Relaxed structures: P63/mcm Ti5Si3(0001) on Fm-3m CdF2(111)

1 cell of Ti5Si3(0001) on 4 of CdF2(111), with [1-210] along [10-1]; the film is strained by +2.2% and +2.2% in the plane and −0.8% along its normal. The learned potential PET-MAD placed the film on the substrate, for up to three pairs of terminations. DFT then relaxed up to 6 Å on each side of the interface, with the rest of the substrate held and the rest of the film rigid, and the same atoms of each slab alone.

The interface (24 Cd, 48 F, 15 Si and 25 Ti atoms), relaxed in r2SCAN+rVV10:
112
Lattice="7.6063 0 0 -3.8031 6.5872 0 0 0 44.8" pbc="T T F"
F 0.002 0.004 7.157
F 3.805 0.004 7.157
F -1.9 3.297 7.157
F 1.903 3.297 7.157
Cd 1.905 1.1 7.935
Cd 5.708 1.1 7.935
Cd 0.004 4.394 7.935
Cd 3.807 4.394 7.935
F 0.002 2.197 8.731
F 3.805 2.197 8.731
F -1.899 5.491 8.731
F 1.904 5.491 8.731
F 1.903 1.099 10.274
F 5.706 1.099 10.274
F 0.001 4.393 10.274
F 3.804 4.393 10.274
Cd 0.001 2.196 11.037
Cd 3.804 2.196 11.037
Cd -1.901 5.489 11.037
Cd 1.902 5.489 11.037
F 0 0 11.82
F 3.803 0 11.82
F -1.902 3.293 11.82
F 1.901 3.293 11.82
F 0 2.196 13.359
F 3.803 2.196 13.359
F -1.902 5.489 13.359
F 1.902 5.489 13.359
Cd 0 0 14.135
Cd 3.803 0 14.135
Cd -1.902 3.294 14.135
Cd 1.902 3.294 14.135
F 1.902 1.098 14.911
F 5.705 1.098 14.911
F 0 4.391 14.911
F 3.803 4.391 14.911
F 0 0 16.464
F 3.803 0 16.464
F -1.902 3.294 16.464
F 1.902 3.294 16.464
Cd 1.902 1.098 17.24
Cd 5.705 1.098 17.24
Cd 0 4.391 17.24
Cd 3.803 4.391 17.24
F 0 2.196 18.017
F 3.803 2.196 18.017
F -1.902 5.489 18.017
F 1.902 5.489 18.017
F 1.941 1.134 19.52
F 5.62 1.065 19.624
F 3.887 4.293 19.581
F 0.023 4.462 19.574
Cd 0.075 2.188 20.324
Cd -1.823 5.402 20.313
Cd 1.972 5.475 20.279
Cd 3.732 2.168 20.458
F -3.618 6.477 20.945
F 1.861 3.432 21.09
F -1.791 3.189 21.226
F 3.181 0.157 21.628
F 5.671 0.086 22.199
F 0.367 1.93 22.644
F 3.539 2.534 22.82
Cd 3.801 6.407 23.168
F -2.333 4.859 23.327
Cd 5.863 2.684 23.448
F 0.145 4.66 23.468
Cd 4.181 0.476 23.748
Cd 1.78 2.983 24.045
F 2.508 5.104 24.451
F 1.767 0.314 24.567
Ti -1.073 4.938 25.007
F 6.999 0.56 25.493
Ti 5.94 2.171 26.358
Ti 2.253 5.518 26.435
Ti 1.152 0.427 26.549
Si 3.908 0.474 26.461
Si 0.75 3.186 26.46
Si 4.635 4.433 26.621
Ti 3.069 2.664 27.501
Ti -0.671 4.937 27.631
Si 5.411 3.118 28.828
Si 2.327 0.515 28.938
Ti 5.052 0.503 28.903
Ti 0.282 2.166 28.904
Si 1.638 4.498 28.888
Ti 4.064 5.475 28.977
Ti 3.136 2.713 30.147
Ti -0.672 4.891 30.17
Ti 1.226 0.509 31.434
Si 3.955 0.502 31.435
Ti 5.985 2.144 31.436
Si 0.824 3.088 31.434
Si 4.625 4.508 31.434
Ti 2.192 5.446 31.434
Ti 3.135 2.698 32.7
Ti -0.669 4.894 32.706
Si 2.317 0.528 33.934
Si 5.423 3.077 33.936
Si 1.665 4.494 33.934
Ti 5.033 0.498 33.961
Ti 0.281 2.158 33.96
Ti 4.094 5.444 33.959
Ti -0.668 4.897 35.219
Ti 3.133 2.697 35.388
Ti 1.203 0.489 36.297
Ti 6.015 2.14 36.3
Ti 2.177 5.475 36.299
Si 3.954 0.476 36.519
Si 0.799 3.105 36.518
Si 4.65 4.522 36.515
Ti -0.675 4.895 37.654

The strained slab of P63/mcm Ti5Si3(0001) alone (15 Si and 25 Ti atoms), relaxed in r2SCAN+rVV10:
40
Lattice="7.6063 0 0 -3.8031 6.5872 0 0 0 25.6" pbc="T T F"
Ti -0.627 4.875 6.564
Si 4.036 0.465 7.669
Si 0.83 3.04 7.667
Si 4.664 4.528 7.666
Ti 1.331 0.468 7.922
Ti 6.013 2.185 7.924
Ti 2.186 5.382 7.923
Ti 3.176 2.679 8.825
Ti -0.627 4.873 8.993
Ti 5.069 0.478 10.245
Ti 0.326 2.139 10.244
Ti 4.135 5.417 10.242
Si 2.371 0.503 10.303
Si 5.462 3.068 10.304
Si 1.696 4.464 10.303
Ti 3.176 2.677 11.528
Ti -0.626 4.874 11.519
Ti 1.268 0.487 12.8
Si 3.997 0.481 12.801
Ti 6.027 2.123 12.802
Si 0.865 3.067 12.799
Si 4.667 4.487 12.8
Ti 2.234 5.424 12.8
Ti 3.177 2.676 14.066
Ti -0.627 4.873 14.072
Si 2.359 0.507 15.3
Ti 5.074 0.477 15.326
Ti 0.323 2.137 15.325
Si 5.465 3.056 15.301
Si 1.706 4.473 15.3
Ti 4.135 5.423 15.325
Ti -0.626 4.876 16.585
Ti 3.174 2.675 16.754
Ti 1.245 0.468 17.663
Ti 6.057 2.119 17.666
Ti 2.219 5.453 17.665
Si 3.996 0.454 17.885
Si 0.84 3.083 17.884
Si 4.691 4.501 17.881
Ti -0.633 4.874 19.019

The interface (24 Cd, 48 F, 15 Si and 25 Ti atoms), relaxed in r2SCAN+rVV10:
112
Lattice="7.6063 0 0 -3.8031 6.5872 0 0 0 43.2" pbc="T T F"
F 0.002 0.004 6.502
F 3.805 0.004 6.502
F -1.9 3.297 6.502
F 1.903 3.297 6.502
Cd 1.905 1.1 7.28
Cd 5.708 1.1 7.28
Cd 0.004 4.394 7.28
Cd 3.807 4.394 7.28
F 0.002 2.197 8.076
F 3.805 2.197 8.076
F -1.899 5.491 8.076
F 1.904 5.491 8.076
F 1.903 1.099 9.62
F 5.706 1.099 9.62
F 0.001 4.393 9.62
F 3.804 4.393 9.62
Cd 0.001 2.196 10.382
Cd 3.804 2.196 10.382
Cd -1.901 5.489 10.382
Cd 1.902 5.489 10.382
F 0 0 11.165
F 3.803 0 11.165
F -1.902 3.293 11.165
F 1.901 3.293 11.165
F 0 2.196 12.704
F 3.803 2.196 12.704
F -1.902 5.489 12.704
F 1.902 5.489 12.704
Cd 0 0 13.48
Cd 3.803 0 13.48
Cd -1.902 3.294 13.48
Cd 1.902 3.294 13.48
F 1.902 1.098 14.257
F 5.705 1.098 14.257
F 0 4.391 14.257
F 3.803 4.391 14.257
F 0 0 15.809
F 3.803 0 15.809
F -1.902 3.294 15.809
F 1.902 3.294 15.809
Cd 1.902 1.098 16.585
Cd 5.705 1.098 16.585
Cd 0 4.391 16.585
Cd 3.803 4.391 16.585
F 0 2.196 17.362
F 3.803 2.196 17.362
F -1.902 5.489 17.362
F 1.902 5.489 17.362
F 3.803 4.389 18.874
F 5.63 1.045 18.966
F 1.982 1.059 18.966
F -0.009 4.478 18.965
Cd 0.001 2.195 19.72
Cd 3.812 2.254 19.654
Cd 1.947 5.448 19.652
Cd -1.959 5.465 19.654
F 1.896 3.333 20.478
F 5.673 3.263 20.477
F -3.768 6.57 20.47
F 3.477 1.47 21.664
F -1.122 5.565 21.665
F 1.434 6.115 21.665
F 0.003 2.188 21.991
F 3.804 4.391 22.382
Cd 2.196 2.821 22.74
Cd -1.64 3.774 22.737
Cd 3.246 6.572 22.726
Cd -0.005 6.58 23.436
F 1.449 0.417 23.51
F 5.359 1.8 23.502
F 0.778 4.323 23.506
F -0.005 2.178 24.578
Ti 0.939 0.555 25.459
Si 3.003 2.217 25.488
Ti 5.726 2.168 25.458
Ti 0.923 3.808 25.459
Si -1.545 4.763 25.498
Si 2.326 6.14 25.496
Ti 3.795 4.372 26.519
Ti -0.007 6.57 26.508
Ti 6.654 0.54 27.931
Ti 1.882 2.176 27.927
Si 4.59 2.174 27.89
Ti -0.949 3.811 27.931
Si 1.496 4.784 27.889
Si -2.303 6.157 27.888
Ti -0.006 6.567 29.146
Ti 3.796 4.372 29.151
Ti 0.945 0.538 30.434
Si 2.978 2.176 30.434
Ti 5.704 2.17 30.435
Ti 0.938 3.822 30.437
Si -1.499 4.759 30.436
Si 2.305 6.181 30.435
Ti 3.796 4.372 31.706
Ti -0.007 6.567 31.705
Si 4.625 2.175 32.922
Si 1.483 4.755 32.924
Si -2.321 6.184 32.922
Ti 6.648 0.524 32.967
Ti 1.904 2.175 32.968
Ti -0.96 3.828 32.968
Ti 3.798 4.371 34.264
Ti -0.007 6.569 34.265
Ti 0.946 0.534 35.321
Ti 5.697 2.18 35.32
Ti 0.948 3.825 35.321
Si 2.982 2.177 35.566
Si -1.5 4.764 35.56
Si 2.304 6.181 35.562
Ti 3.793 4.38 36.703
Ti -0.009 6.566 36.704

The strained slab of P63/mcm Ti5Si3(0001) alone (15 Si and 25 Ti atoms), relaxed in r2SCAN+rVV10:
40
Lattice="7.6063 0 0 -3.8031 6.5872 0 0 0 25.6" pbc="T T F"
Si 2.904 2.168 7.102
Si -1.467 4.692 7.102
Si 2.337 6.234 7.103
Ti 0.973 0.467 7.256
Ti 5.632 2.169 7.256
Ti 0.972 3.869 7.256
Ti 3.792 4.364 8.178
Ti -0.009 6.559 8.178
Ti 6.65 0.529 9.632
Ti 1.882 2.168 9.631
Si 4.58 2.168 9.628
Ti -0.956 3.807 9.632
Si 1.497 4.779 9.627
Si -2.305 6.143 9.627
Ti 3.792 4.364 10.871
Ti -0.01 6.559 10.871
Ti 0.942 0.53 12.151
Si 2.975 2.168 12.151
Ti 5.7 2.162 12.152
Ti 0.935 3.813 12.153
Si -1.502 4.751 12.153
Si 2.302 6.173 12.151
Ti 3.792 4.364 13.423
Ti -0.01 6.559 13.422
Si 4.622 2.167 14.639
Si 1.479 4.747 14.641
Si -2.324 6.176 14.639
Ti 6.645 0.516 14.684
Ti 1.901 2.167 14.685
Ti -0.963 3.82 14.685
Ti 3.795 4.363 15.981
Ti -0.01 6.561 15.982
Ti 0.942 0.526 17.037
Ti 5.693 2.171 17.037
Ti 0.945 3.816 17.038
Si 2.978 2.169 17.282
Si -1.503 4.756 17.277
Si 2.3 6.173 17.278
Ti 3.79 4.372 18.42
Ti -0.013 6.558 18.421

The interface (24 Cd, 48 F, 15 Si and 25 Ti atoms), relaxed in r2SCAN+rVV10:
112
Lattice="7.6063 0 0 -3.8031 6.5872 0 0 0 44.8" pbc="T T F"
F 0.002 0.004 7.277
F 3.805 0.004 7.277
F -1.9 3.297 7.277
F 1.903 3.297 7.277
Cd 1.905 1.1 8.055
Cd 5.708 1.1 8.055
Cd 0.004 4.394 8.055
Cd 3.807 4.394 8.055
F 0.002 2.197 8.851
F 3.805 2.197 8.851
F -1.899 5.491 8.851
F 1.904 5.491 8.851
F 1.903 1.099 10.394
F 5.706 1.099 10.394
F 0.001 4.393 10.394
F 3.804 4.393 10.394
Cd 0.001 2.196 11.157
Cd 3.804 2.196 11.157
Cd -1.901 5.489 11.157
Cd 1.902 5.489 11.157
F 0 0 11.94
F 3.803 0 11.94
F -1.902 3.293 11.94
F 1.901 3.293 11.94
F 0 2.196 13.479
F 3.803 2.196 13.479
F -1.902 5.489 13.479
F 1.902 5.489 13.479
Cd 0 0 14.255
Cd 3.803 0 14.255
Cd -1.902 3.294 14.255
Cd 1.902 3.294 14.255
F 1.902 1.098 15.031
F 5.705 1.098 15.031
F 0 4.391 15.031
F 3.803 4.391 15.031
F 0 0 16.584
F 3.803 0 16.584
F -1.902 3.294 16.584
F 1.902 3.294 16.584
Cd 1.902 1.098 17.36
Cd 5.705 1.098 17.36
Cd 0 4.391 17.36
Cd 3.803 4.391 17.36
F 0 2.196 18.137
F 3.803 2.196 18.137
F -1.902 5.489 18.137
F 1.902 5.489 18.137
F 1.863 1.118 19.701
F 5.746 1.119 19.711
F 0.002 4.344 19.711
F 3.802 4.392 19.686
Cd 0.002 2.194 20.4
Cd 3.811 2.154 20.469
Cd -1.869 5.511 20.469
Cd 1.867 5.502 20.484
F 3.799 0.001 21.119
F 1.989 3.317 21.258
F 5.62 3.351 21.272
F 3.809 6.498 21.26
F -0.004 2.199 22.648
F 3.822 2.114 23.139
F -1.842 5.544 23.141
F 1.852 5.491 23.06
Cd 7.549 0.009 23.468
Cd 1.92 3.235 23.466
Cd -1.866 3.338 23.48
F 3.793 4.394 24.421
F 1.282 1.295 24.804
F 6.19 1.526 24.802
F 0.147 3.756 24.812
Cd 3.756 0.028 25.144
Ti -0.004 2.192 26.117
Ti 3.796 4.387 26.336
Si 2.32 2.619 27.505
Si -1.54 3.994 27.499
Si 3.001 6.549 27.5
Ti 4.761 1.671 27.647
Ti 0.96 4.909 27.638
Ti -1.943 6.579 27.65
Ti -0.008 2.192 28.718
Ti 3.799 4.388 28.864
Ti 2.847 1.653 30.049
Ti -0.966 4.931 30.045
Ti 1.903 6.578 30.047
Si 0.811 0.009 30.081
Si 5.3 2.574 30.08
Si 1.475 3.992 30.075
Ti -0.006 2.193 31.314
Ti 3.796 4.386 31.339
Ti 4.741 1.642 32.593
Si 2.304 2.579 32.593
Si -1.498 4.002 32.592
Ti 0.946 4.946 32.591
Ti -1.902 6.578 32.592
Si 2.978 6.584 32.591
Ti -0.007 2.192 33.87
Ti 3.797 4.387 33.87
Ti 2.855 1.631 35.079
Si 5.297 2.595 35.119
Si 1.494 3.985 35.116
Ti -0.947 4.95 35.077
Si -3.004 6.584 35.117
Ti 1.881 6.583 35.08
Ti -0.006 2.193 36.549
Ti 3.795 4.389 36.549
Ti 1.942 0 37.469
Ti 4.729 1.609 37.474
Ti 0.924 4.98 37.469
Si 2.328 2.544 37.569
Si -1.477 4.039 37.568
Si 2.938 6.585 37.57

The strained slab of P63/mcm Ti5Si3(0001) alone (15 Si and 25 Ti atoms), relaxed in r2SCAN+rVV10:
40
Lattice="7.6063 0 0 -3.8031 6.5872 0 0 0 25.6" pbc="T T F"
Ti -0.007 2.186 7.16
Ti 3.795 4.38 7.16
Si 2.319 2.548 8.26
Si -1.484 4.02 8.259
Si 2.946 6.577 8.258
Ti 0.991 4.846 8.549
Ti 4.795 1.722 8.55
Ti -2.007 6.577 8.55
Ti -0.008 2.187 9.607
Ti 3.797 4.382 9.607
Ti 2.837 1.653 10.879
Ti -0.967 4.915 10.877
Ti 1.914 6.578 10.878
Si 5.286 2.57 10.963
Si 1.483 3.998 10.962
Si -2.986 6.578 10.963
Ti -0.006 2.187 12.17
Ti 3.796 4.382 12.17
Ti 4.741 1.637 13.448
Si 2.304 2.574 13.447
Si -1.498 3.996 13.446
Ti 0.946 4.94 13.446
Ti -1.902 6.572 13.446
Si 2.978 6.579 13.446
Ti -0.007 2.187 14.725
Ti 3.797 4.381 14.724
Ti 2.855 1.626 15.933
Ti -0.947 4.945 15.932
Ti 1.881 6.578 15.934
Si 5.297 2.589 15.974
Si 1.494 3.98 15.971
Si -3.004 6.579 15.971
Ti -0.006 2.188 17.403
Ti 3.795 4.383 17.404
Ti 4.729 1.603 18.328
Ti 0.924 4.974 18.323
Ti -1.861 6.582 18.323
Si 2.328 2.539 18.424
Si -1.477 4.033 18.423
Si 2.938 6.58 18.425
